Crystal record: Y2AgPt5P2 (I4mm)

Y2AgPt5P2 was modelled from YPt3P (P4mm; itself a constructed crystal) by replacing 16.7% of the Pt by Ag in an ordered pattern.

We optimised the atoms and lattice with plane-wave r2SCAN, keeping the symmetry. For comparison we relaxed it with PBEsol and the machine-learned potential PET-MAD-S 1.6.

Computing times, on virtual CPUs of a shared AMD EPYC server
Method | k-points | One run
r2SCAN | 6×6×6 | 91 s on 1 CPU
PBEsol | 6×6×6 | 41 s on 1 CPU
PET-MAD-S 1.6 | n/a | under 1 s on 1 CPU
One run is the wall time to compute the 10-atom cell from scratch, at fixed geometry with those k-points, plus any analysis of its bands, orbitals and charges, which differs between methods.

The formation energy's elemental references include orthorhombic P. The density of states is a broadened average over interpolated bands, and can be 20% or more from the value at the Fermi level itself.

Property | r2SCAN | PBEsol | PET-MAD-S 1.6
Formation energy (eV/atom) | −0.936 | −0.892 | −0.932
Volume per atom (Å³) | 17.58 | 17.23 | 17.69
Bulk modulus (GPa) | n/a | 173 | 143
Density of states within 0.4 eV of E_F (states/eV per atom) | 0.45 | 0.46 | n/a
Shear modulus (GPa) | n/a | 66 | 55
Debye temperature from elasticity (K) | n/a | 294 | 270

It has no band gap in r2SCAN, and the states at the Fermi level are mainly Pt d and P p.

At 0 K, r2SCAN finds no imaginary vibration at the zone centre. Its r2SCAN energy of mixing from YPt3P and YAg3P in the P4mm structure is +64 meV/atom.

The crystal is tetragonal (I4mm). Its primitive cell in extended XYZ format, in Å:
10
Lattice="3.9962 -3.9962 0 3.9962 3.9962 0 -3.9962 0 5.5044" pbc="T T T"
P 1.998 1.998 4.094
P 1.998 -1.998 4.146
Y 3.996 0 5.412
Y 0 0 5.412
Ag 1.998 1.998 0.998
Pt 1.998 -1.998 0.837
Pt -1.998 0.019 2.854
Pt 1.998 -0.019 2.854
Pt 0.019 -1.998 2.854
Pt -0.019 1.998 2.854